Relaxed surfaces of YTaO4 (P2/c)

Miller indices refer to the conventional cell with roughly a = 5.1 Å, b = 5.5 Å, c = 5.3 Å, beta = 96.5°. A slab's termination, or an adsorbate's site, needn't be the most stable one. Unless it was free, the lattice is the bulk crystal's, which may come from another functional.

A (010) slab (16 O, 4 Ta and 4 Y atoms), relaxed in RPBE:
24
Lattice="5.1589 0 0 -0.4973 5.3293 0 0 0 25.5783" pbc="T T F"
O 1.196 2.901 7.659
O 3.217 5.093 7.659
Y -0.124 1.332 8.582
Ta 2.206 3.997 8.765
O 3.554 2.707 9.5
O 0.859 5.286 9.5
O 3.762 0.016 10.391
O 1.149 2.648 10.391
Ta 2.455 1.332 11.069
Y -0.373 3.997 11.464
O 1.257 0.49 12.244
O 3.653 2.174 12.244
O 1.009 3.155 13.335
O 3.404 4.839 13.335
Y -0.124 1.332 14.114
Ta 2.206 3.997 14.509
O 3.513 2.681 15.187
O 0.9 5.313 15.187
O 3.802 0.043 16.078
O 1.108 2.622 16.078
Ta 2.455 1.332 16.813
Y -0.373 3.997 16.997
O 1.444 0.236 17.919
O 3.466 2.429 17.919

A (010) slab with H added as an adsorbate (1 H, 16 O, 4 Ta and 4 Y atoms, net moment 1 μB), relaxed in RPBE with the first 15 atoms held:
25
Lattice="5.1589 0 0 -0.4973 5.3293 0 0 0 25.5783" pbc="T T F"
O 1.196 2.901 6.409
O 3.217 5.093 6.409
Y -0.124 1.332 7.332
Ta 2.206 3.997 7.515
O 3.554 2.707 8.25
O 0.859 5.286 8.25
O 3.762 0.016 9.141
O 1.149 2.648 9.141
Ta 2.455 1.332 9.819
Y -0.373 3.997 10.214
O 1.257 0.49 10.994
O 3.653 2.174 10.994
O 1.009 3.155 12.085
O 3.404 4.839 12.085
Y -0.124 1.332 12.864
Ta 2.233 3.97 13.28
O 1.435 0.053 13.965
O 3.559 2.681 13.997
O 3.831 0.037 14.735
O 1.197 2.796 14.866
Ta 2.374 1.233 15.481
Y -0.363 4.074 15.695
O 1.354 0.318 16.724
O 3.468 2.576 16.824
H 3.759 2.109 17.621
